Relaxed structures from a DFT study of one Kr atom in porous organosilicate glass (SiCOH) with two methyl groups to three Si (modelled as Si27C18O45H54)

They can include metastable forms, forms that only their symmetry keeps from distorting, and reference structures, such as a clean host or a free molecule. Many lattices were held, and may come from another functional. Learned potentials proposed many of the starting structures, and made any amorphous part.

A cell of the film with one added Kr (18 C, 54 H, 1 Kr, 45 O and 27 Si atoms), relaxed in r2SCAN+rVV10:
145
Lattice="13.3844 -0.1208 0.0651 -0.1024 13.5384 -0.6705 0.1121 -0.6492 11.4552" pbc="T T T"
C 0.849 7.967 0.143
H 11.044 5.336 0.223
H 0.425 6.96 0.217
C 7.548 11.937 0.156
O 10.377 12.128 0.183
H 7.55 10.855 0.325
H 2.742 0.245 0.392
O 6.135 4.778 0.37
H 0.069 8.693 0.389
Si 8.525 1.999 0.517
Si 11.841 11.51 0.505
H 1.858 12.395 0.471
H 6.625 12.343 0.584
C 2.625 13.159 0.621
H 3.595 12.659 0.688
O 12.248 1.329 0.777
O 5.091 1.602 0.886
H 1.641 8.039 0.89
Si 9.035 12.71 0.911
O 12.706 12.614 1.338
O 9.124 0.793 1.403
O 11.737 10.17 1.391
O 7.91 3.139 1.485
H 1.794 10.491 1.538
Si 6.739 4.249 1.786
Si 12.755 0.702 2.173
H 8.249 6.119 2.206
H 2.847 9.236 2.199
H 11.167 7.327 2.446
C 2.331 10.171 2.435
O 0.85 1.368 2.472
Si 4.987 1.985 2.464
Kr 13 4.594 2.487
H 9.673 8.274 2.476
O 9.106 12.359 2.491
O 5.545 3.51 2.631
Si 2.316 0.699 2.722
H 3.093 10.926 2.651
C 7.433 5.64 2.755
O 3.417 1.896 2.886
Si 11.605 9.686 2.949
H 6.668 6.396 2.958
C 10.636 8.124 2.976
H 7.046 0.829 3.169
O 11.717 1.125 3.334
H 5.622 -0.193 3.458
C 6 0.835 3.493
O 13.091 9.44 3.542
H 7.831 5.29 3.712
O 10.858 10.856 3.796
Si 1.217 9.972 3.894
H 2.307 5.503 4.006
H 10.439 7.783 3.996
Si 9.711 11.999 3.957
O 2.247 -0.104 4.145
H 4.778 8.312 4.164
H 5.984 1.161 4.538
H 3.691 4.572 4.591
H 4.701 10.018 4.631
Si 1.122 12.951 4.64
H 2.056 3.9 4.688
H 7.891 10.519 4.687
C 2.644 4.817 4.792
O 1.183 11.347 4.764
Si 11.802 0.705 4.917
O 1.798 8.809 4.874
O 13.107 -0.254 5.037
C 4.655 8.994 5.013
C 8.364 11.43 5.068
H 7.59 12.199 5.155
O 10.495 -0.201 5.266
H 12.336 7.537 5.459
H 12.731 2.833 5.648
H 3.395 2.447 5.703
H 5.506 8.847 5.686
Si 3.069 8.633 5.881
C 11.937 2.168 6.007
H 4.18 12.008 5.989
H 4.41 1.071 6.122
H 11.011 2.749 6.054
H 8.749 11.222 6.071
Si 2.405 5.634 6.417
O 3.087 7.11 6.415
C 3.802 1.878 6.541
C 12.379 7.876 6.499
H 12.977 8.791 6.521
H 5.587 12.981 6.471
O 1.646 0.041 6.726
O 0.811 5.779 6.719
H 11.362 8.116 6.826
C 4.904 12.188 6.791
H 5.49 11.273 6.922
H 12.205 1.87 7.026
H 4.448 2.542 7.124
O 2.885 9.618 7.151
H 11.719 11.998 7.199
H 9.753 0.773 7.407
Si 2.48 1.138 7.581
O 3.126 4.819 7.637
Si 13.099 6.572 7.573
H 11.235 10.384 7.75
O 1.418 2.243 8.134
O 11.885 5.596 8.07
C 11.515 11.387 8.086
H 8.367 1.544 8.204
H 7.471 3.948 8.251
O 0.828 10.722 8.343
C 9.28 0.965 8.374
Si 4.073 12.652 8.373
Si 2.334 10.173 8.559
H 10.662 11.823 8.615
H 8.979 0.003 8.802
O 3.127 0.344 8.849
O 0.449 7.352 8.807
O 10.751 3.342 8.939
O 3.313 11.373 9.028
Si 3.303 4.996 9.24
Si 12.987 11.312 9.183
C 7.531 4.269 9.296
Si 11.792 4.543 9.304
H 7.657 5.358 9.297
Si 10.404 1.862 9.515
Si 1.132 3.014 9.533
O 13.287 3.922 9.469
O 0.091 12.916 9.594
O 11.815 1.066 9.684
H 8.43 3.836 9.737
O 4.834 4.801 9.678
O 2.819 6.466 9.669
O 2.309 9.022 9.695
Si 1.632 7.552 9.908
O 2.435 3.847 9.991
O 5.307 -0.384 10.095
O 5.569 2.278 10.057
Si 6.013 3.848 10.237
H 7.623 11.464 10.533
H 10.158 5.719 10.65
O 12.668 10.482 10.562
Si 12.98 0.695 10.739
O 0.783 1.91 10.661
C 11.184 5.377 10.829
Si 5.862 0.903 10.873
O 7.468 0.737 11.024
O 9.752 2.014 11.008
H 11.782 6.25 11.101
